Relaxed surfaces of Ti2GaC (P63/mmc)

Miller indices refer to the conventional cell with roughly a = 3.1 Å, c = 13.3 Å. A slab's termination, or an adsorbate's site, needn't be the most stable one. Unless it was free, the lattice is the bulk crystal's, which may come from another functional.

A (0001) slab with H added as an adsorbate (C6Ga6HTi12), relaxed in RPBE with the first 15 atoms held:
25
Lattice="0 5.3688 0 -4.6495 2.6844 0 0 0 26.0243" pbc="T T F"
Ga -1.55 0.895 6.121
Ga -3.1 3.579 6.121
Ga 0 3.579 6.121
Ti -3.1 1.79 8.333
Ti 0 1.79 8.333
Ti -1.55 4.474 8.333
C 0 0 9.493
C -1.55 2.684 9.493
C -3.1 5.369 9.493
Ti -1.55 0.895 10.638
Ti -3.1 3.579 10.638
Ti 0 3.579 10.638
Ga -3.1 1.79 12.886
Ga 0 1.79 12.886
Ga -1.55 4.474 12.886
Ti -1.55 0.895 15.103
Ti -3.099 3.579 15.128
Ti 0 3.579 15.128
C -4.648 2.684 16.284
C -1.55 2.686 16.284
C -3.101 5.368 16.284
Ti -3.056 1.765 17.4
Ti -0.043 1.765 17.4
Ti -1.55 4.524 17.4
H -1.549 0.894 18.422

A (0001) slab with H added as an adsorbate (C6Ga6HTi12), relaxed in RPBE with the first 15 atoms held:
25
Lattice="0 5.3688 0 -4.6495 2.6844 0 0 0 26.0243" pbc="T T F"
Ga -1.55 0.895 6.121
Ga -3.1 3.579 6.121
Ga 0 3.579 6.121
Ti -3.1 1.79 8.333
Ti 0 1.79 8.333
Ti -1.55 4.474 8.333
C 0 0 9.493
C -1.55 2.684 9.493
C -3.1 5.369 9.493
Ti -1.55 0.895 10.638
Ti -3.1 3.579 10.638
Ti 0 3.579 10.638
Ga -3.1 1.79 12.886
Ga 0 1.79 12.886
Ga -1.55 4.474 12.886
Ti -1.576 0.91 15.129
Ti 0 3.549 15.129
Ti -3.074 3.594 15.129
C 0 0 16.173
C -1.55 2.684 16.337
C -3.1 5.369 16.337
Ti 0 1.713 17.412
Ti -3.166 1.828 17.412
Ti -1.483 4.512 17.412
H 0 0 18.588
